Relaxed point defects in CuGeAsSe (R3m)

Each is one defect in a periodic cell, named by the atoms that it adds and removes. Nearby atoms may have rearranged, and its site needn't be the most stable one. Unless it was free, the lattice is the bulk crystal's, which may come from another functional.

One Se vacancy (As12Cu12Ge12Se11), relaxed in r2SCAN:
47
Lattice="-7.8967 2.2796 -6.4414 -1.9742 -7.9785 -6.4414 9.8708 -21.6559 12.8828" pbc="T T T"
Ge -7.877 -6.856 -9.859
As -7.906 -4.565 -8.851
As -5.906 -7.983 -8.805
Cu -3.952 -11.349 -6.459
Cu -5.882 -8.006 -6.459
Cu -3.98 -4.579 -6.439
Cu -5.956 -1.157 -6.439
Se -3.895 -9.088 -5.77
Se -5.936 -5.748 -5.727
Ge -3.956 -9.123 -3.402
Ge -1.979 -5.673 -3.417
Ge -3.958 -2.285 -3.394
Ge -1.977 -19.337 -3.343
Ge -2.019 -12.572 -3.346
As -2.097 -17.033 -2.401
As -1.971 -10.255 -2.39
As -3.944 -6.838 -2.39
As -1.97 -3.403 -2.364
As -0.004 -13.679 -2.346
Cu 1.663 -16.911 -0.104
Cu -1.969 -10.62 -0.104
Cu 0.299 -6.666 -0.124
Cu -0.041 -20.54 -0.005
Cu 0.01 -13.672 0.014
Se -0.001 -25.057 0.659
Se 1.935 -21.649 0.699
Se -0.014 -18.274 0.699
Se 2.006 -14.783 0.718
Se 0.046 -11.388 0.718
Se -0.049 -4.546 0.714
Ge 3.957 -18.231 2.518
Ge 3.959 -25.069 3.031
Ge 1.981 -21.605 3.079
Ge 2.007 -14.839 3.099
Ge 1.922 -8 3.095
As 2.099 -19.304 4.021
As 3.942 -16.095 4.041
As 3.942 -22.796 4.084
As 1.971 -12.539 4.089
Cu 5.928 -19.373 6.406
Cu 2.025 -19.347 6.387
Cu 3.954 -15.954 6.406
Se 5.892 -23.953 7.122
Se 3.964 -20.526 7.101
Se 5.923 -17.096 7.108
Ge 7.945 -20.536 9.52
As 7.893 -18.242 10.526
